Relaxed crystal structures

TiN (P63/mmc), relaxed in r2SCAN:
{"group": "P6_3/mmc", "cell": {"a": 2.97, "c": 10.053}, "sites": [["Ti", "4f", "1/3", "2/3", 0.1176], ["N", "2a", 0, 0, 0], ["N", "2d", "1/3", "2/3", 0.75]]}

C7N (R3m), relaxed in r2SCAN:
{"group": "R3m", "cell": {"a": 4.872, "c": 10.285}, "sites": [["N", "3a", 0, 0, 0], ["C", "3a", 0, 0, 0.6652], ["C", "9b", 0.1668, 0.8332, -0.0015], ["C", "9b", 0.5004, 0.4996, -0.0012]]}

Ti8N7 (Fm-3m), relaxed in r2SCAN:
{"group": "Fm-3m", "cell": {"a": 8.451}, "sites": [["N", "4b", 0.5, 0.5, 0.5], ["N", "24d", 0, 0.25, 0.25], ["Ti", "24e", 0.256, 0, 0], ["Ti", "8c", 0.25, 0.25, 0.25]]}

Ti4N3 (I4/mmm), relaxed in r2SCAN:
{"group": "I4/mmm", "cell": {"a": 4.207, "c": 8.502}, "sites": [["Ti", "4c", 0, 0.5, 0], ["Ti", "4e", 0, 0, 0.2654], ["N", "2b", 0, 0, 0.5], ["N", "4d", 0, 0.5, 0.25]]}

Ti8CN6 (Fm-3m), relaxed in r2SCAN:
{"group": "Fm-3m", "cell": {"a": 8.477}, "sites": [["C", "4b", 0.5, 0.5, 0.5], ["N", "24d", 0, 0.25, 0.25], ["Ti", "24e", 0.257, 0, 0], ["Ti", "8c", 0.25, 0.25, 0.25]]}

Ti8N7 (P4/mmm), relaxed in r2SCAN:
{"group": "P4/mmm", "cell": {"a": 5.968, "c": 4.231}, "sites": [["Ti", "1b", 0, 0, 0.5], ["Ti", "1d", 0.5, 0.5, 0.5], ["Ti", "2e", 0, 0.5, 0.5], ["Ti", "4j", 0.2557, 0.2557, 0], ["N", "1c", 0.5, 0.5, 0], ["N", "2f", 0, 0.5, 0], ["N", "4k", 0.2485, 0.2485, 0.5]]}

Ti7N6 (R-3), relaxed in r2SCAN:
{"group": "R-3", "cell": {"a": 7.904, "c": 7.339}, "sites": [["Ti", "3b", 0, 0, 0.5], ["Ti", "18f", 0.7539, 0.8006, 0.1742], ["N", "18f", 0.4282, 0.1436, 0.0015]]}

Ti8N7 (P4332), relaxed in r2SCAN:
{"group": "P4_332", "cell": {"a": 8.464}, "sites": [["Ti", "8c", 0.3772, 0.3772, 0.3772], ["Ti", "24e", 0.1366, 0.3729, 0.1219], ["N", "4a", 0.125, 0.125, 0.125], ["N", "12d", 0.125, 0.6262, 0.6238], ["N", "12d", 0.125, 0.3741, 0.8759]]}

Ti8N7 (P-3m1), relaxed in r2SCAN:
{"group": "P-3m1", "cell": {"a": 2.992, "c": 19.407}, "sites": [["N", "1a", 0, 0, 0], ["Ti", "2d", "1/3", "2/3", 0.0637], ["N", "2d", "1/3", "2/3", 0.8739], ["Ti", "2c", 0, 0, 0.1883], ["N", "2d", "1/3", "2/3", 0.2519], ["Ti", "2d", "1/3", "2/3", 0.6844], ["N", "2c", 0, 0, 0.3787], ["Ti", "2d", "1/3", "2/3", 0.4381]]}
